Relaxed structures: Cmce Bi2TeO6(010) on F-43m BeSe(110)

2 cells of Bi2TeO6(010) on 3 of BeSe(110), with [100] along [001]; the film is strained by +1.8% and −3.9% in the plane and +1.0% along its normal. The learned potential PET-MAD placed the film on the substrate, for up to three pairs of terminations. DFT then relaxed up to 6 Å on each side of the interface, with the rest of the substrate held and the rest of the film rigid, and the same atoms of each slab alone.

The interface (30 Be, 24 Bi, 72 O, 30 Se and 12 Te atoms), relaxed in r2SCAN+rVV10:
168
Lattice="0 5.1555 0 -10.9365 0 0 0 0 57.6" pbc="T T F"
Se -10.934 1.208 7.126
Se -7.289 1.208 7.126
Se -3.643 1.208 7.126
Be -9.112 2.209 7.674
Be -5.466 2.209 7.674
Be -1.821 2.209 7.674
Be -10.934 0.011 9.004
Be -7.288 0.011 9.004
Be -3.643 0.011 9.004
Se -9.112 3.871 9.066
Se -5.467 3.871 9.066
Se -1.821 3.871 9.066
Se -7.29 1.28 10.873
Se -3.645 1.28 10.873
Se 0.001 1.28 10.873
Be -9.112 2.573 10.895
Be -5.467 2.573 10.895
Be -1.821 2.573 10.895
Be -7.291 0 12.695
Be -3.646 0 12.695
Be 0 0 12.695
Se -9.114 3.867 12.695
Se -5.468 3.867 12.695
Se -1.823 3.867 12.695
Se -7.291 1.289 14.518
Se -3.646 1.289 14.518
Se 0 1.289 14.518
Be -9.114 2.578 14.518
Be -5.468 2.578 14.518
Be -1.823 2.578 14.518
Be -7.291 0 16.34
Be -3.646 0 16.34
Be 0 0 16.34
Se -9.114 3.867 16.34
Se -5.468 3.867 16.34
Se -1.823 3.867 16.34
Se -7.291 1.289 18.163
Se -3.646 1.289 18.163
Se 0 1.289 18.163
Be -9.114 2.578 18.163
Be -5.468 2.578 18.163
Be -1.823 2.578 18.163
Be -3.642 5.119 19.922
Be -10.913 0.023 20.017
Be -7.318 0.012 20.01
Se -9.115 3.86 20.027
Se -5.485 3.87 19.957
Se -1.805 3.87 19.96
Se -3.648 1.291 21.709
Be -5.502 2.535 21.73
Be -1.791 2.546 21.752
Se -10.924 1.296 21.861
Se -7.311 1.296 21.852
Be -9.119 2.634 21.931
Be -3.606 4.772 23.023
Se -5.421 3.797 23.536
Se -1.899 3.72 23.599
Be -0.167 5.147 23.749
Be -7.033 0.167 23.789
Se -9.123 3.976 23.791
O -0.431 0.69 25.095
O -6.699 0.881 25.095
Bi -10.145 2.239 26.038
Bi -5.165 2.214 26.02
O -0.948 3.155 26.535
O -6.8 3.259 26.55
Bi -1.821 4.982 26.59
Bi -7.697 5.055 26.853
O -0.165 0.648 27.801
O -5.782 0.675 27.754
O -3.724 3.282 27.767
O -9.231 3.376 27.854
O -2.229 4.917 29.184
O -7.161 2.335 29.267
O -1.642 2.353 29.269
O -7.71 4.91 29.271
Te -3.325 3.32 29.587
Te -6.056 0.798 29.66
Te -0.599 0.781 29.655
Te -8.825 3.31 29.657
O -9.877 1.736 29.984
O -4.415 1.753 29.969
O -4.981 4.375 30.042
O -10.445 4.372 30.121
O -6.484 0.889 31.475
O -1.016 0.889 31.475
O -8.425 3.317 31.47
O -2.957 3.317 31.47
Bi -8.766 0.76 32.519
Bi -3.298 0.76 32.519
Bi -6.161 3.343 32.521
Bi -0.693 3.343 32.521
O -10.191 2.057 33.829
O -7.473 2.058 33.807
O -4.722 2.057 33.829
O -2.005 2.058 33.807
O -10.195 4.64 33.839
O -7.468 4.63 33.803
O -4.727 4.64 33.839
O -2 4.63 33.803
Bi -6.033 0.779 35.119
Bi -0.565 0.779 35.119
Bi -8.9 3.35 35.121
Bi -3.432 3.35 35.121
O -9.227 0.783 36.149
O -3.759 0.783 36.149
O -5.716 3.246 36.152
O -0.248 3.246 36.152
O -7.226 4.882 37.545
O -1.758 4.882 37.545
O -7.732 2.329 37.62
O -2.263 2.329 37.62
Te -8.838 0.773 37.974
Te -3.37 0.773 37.974
Te -6.102 3.349 37.978
Te -0.633 3.349 37.978
O -9.943 4.376 38.332
O -4.474 4.376 38.332
O -10.459 1.808 38.426
O -4.991 1.808 38.426
O -8.425 0.739 39.797
O -2.957 0.739 39.797
O -6.484 3.467 39.802
O -1.016 3.467 39.802
Bi -6.161 0.766 40.847
Bi -0.693 0.766 40.847
Bi -8.766 3.338 40.846
Bi -3.298 3.338 40.846
O -7.468 2.052 42.13
O -2 2.052 42.13
O -7.473 4.636 42.134
O -2.005 4.636 42.134
O -10.195 2.062 42.166
O -4.727 2.062 42.166
O -10.191 4.635 42.156
O -4.722 4.635 42.156
Bi -8.9 0.773 43.448
Bi -3.432 0.773 43.448
Bi -6.033 3.357 43.446
Bi -0.565 3.357 43.446
O -5.716 0.668 44.479
O -0.248 0.668 44.479
O -9.227 3.361 44.476
O -3.759 3.361 44.476
O -7.179 2.361 45.847
O -1.711 2.361 45.847
O -7.766 4.951 45.888
O -2.297 4.951 45.888
Te -6.112 0.78 46.319
Te -0.644 0.78 46.319
Te -8.828 3.369 46.318
Te -3.36 3.369 46.318
O -9.903 1.782 46.773
O -4.435 1.782 46.773
O -10.5 4.363 46.825
O -5.032 4.363 46.825
O -6.66 0.9 48.134
O -1.191 0.9 48.134
O -8.268 3.449 48.132
O -2.8 3.449 48.132
Bi -8.524 0.608 49.401
Bi -3.056 0.608 49.401
Bi -6.412 3.179 49.421
Bi -0.944 3.179 49.421
O -7.895 2.233 50.473
O -2.427 2.233 50.473
O -7.06 4.811 50.47
O -1.592 4.811 50.47

The strained slab of Cmce Bi2TeO6(010) alone (24 Bi, 72 O and 12 Te atoms), relaxed in r2SCAN+rVV10:
108
Lattice="0 5.1555 0 -10.9365 0 0 0 0 38.4" pbc="T T F"
O -5.693 0.333 6.594
O -0.224 0.332 6.595
Bi -10.325 2.067 7.464
Bi -4.856 2.067 7.464
O -6.722 2.917 7.595
O -1.253 2.917 7.595
Bi -7.239 4.892 7.873
Bi -1.771 4.892 7.873
O -5.616 0.662 9.144
O -0.148 0.662 9.144
O -9.248 3.272 9.174
O -3.78 3.272 9.175
O -7.667 4.91 10.518
O -2.198 4.911 10.518
O -7.103 2.362 10.597
O -1.635 2.362 10.596
Te -6.051 0.802 11.022
Te -0.583 0.803 11.022
Te -8.795 3.331 10.972
Te -3.326 3.331 10.971
O -9.871 1.762 11.375
O -4.403 1.763 11.375
O -10.434 4.391 11.443
O -4.966 4.391 11.442
O -6.48 0.91 12.831
O -1.012 0.91 12.831
O -8.422 3.337 12.826
O -2.953 3.337 12.826
Bi -8.762 0.78 13.875
Bi -3.294 0.78 13.875
Bi -6.157 3.364 13.876
Bi -0.689 3.364 13.876
O -10.187 2.077 15.185
O -7.469 2.079 15.163
O -4.718 2.077 15.185
O -2.001 2.079 15.163
O -10.191 4.661 15.195
O -7.464 4.65 15.159
O -4.723 4.661 15.195
O -1.996 4.65 15.159
Bi -6.029 0.8 16.475
Bi -0.561 0.8 16.475
Bi -8.896 3.371 16.477
Bi -3.428 3.371 16.477
O -9.224 0.803 17.505
O -3.755 0.803 17.505
O -5.712 3.266 17.508
O -0.244 3.266 17.508
O -7.222 4.902 18.901
O -1.754 4.902 18.901
O -7.728 2.349 18.976
O -2.26 2.349 18.976
Te -8.835 0.794 19.329
Te -3.366 0.794 19.329
Te -6.098 3.37 19.334
Te -0.63 3.37 19.334
O -9.939 4.397 19.688
O -4.471 4.397 19.688
O -10.455 1.829 19.782
O -4.987 1.829 19.782
O -8.422 0.76 21.153
O -2.953 0.76 21.153
O -6.48 3.487 21.158
O -1.012 3.487 21.158
Bi -6.157 0.786 22.203
Bi -0.689 0.786 22.203
Bi -8.762 3.358 22.202
Bi -3.294 3.358 22.202
O -10.191 2.083 23.521
O -7.464 2.072 23.486
O -4.723 2.083 23.521
O -1.996 2.072 23.486
O -10.187 4.655 23.512
O -7.469 4.656 23.49
O -4.718 4.655 23.512
O -2.001 4.656 23.49
Bi -8.896 0.793 24.804
Bi -3.428 0.793 24.804
Bi -6.029 3.377 24.802
Bi -0.561 3.377 24.802
O -5.712 0.689 25.835
O -0.244 0.689 25.835
O -9.224 3.381 25.832
O -3.755 3.381 25.832
O -7.176 2.382 27.203
O -1.707 2.382 27.203
O -7.762 4.971 27.244
O -2.293 4.971 27.244
Te -6.108 0.8 27.675
Te -0.64 0.8 27.675
Te -8.824 3.389 27.674
Te -3.356 3.389 27.674
O -9.899 1.803 28.129
O -4.431 1.803 28.129
O -10.496 4.383 28.181
O -5.028 4.383 28.181
O -6.656 0.92 29.49
O -1.188 0.92 29.49
O -8.264 3.469 29.488
O -2.796 3.469 29.488
Bi -8.52 0.628 30.757
Bi -3.052 0.628 30.757
Bi -6.408 3.199 30.777
Bi -0.94 3.199 30.777
O -7.891 2.253 31.829
O -2.423 2.253 31.829
O -7.056 4.832 31.826
O -1.588 4.832 31.826
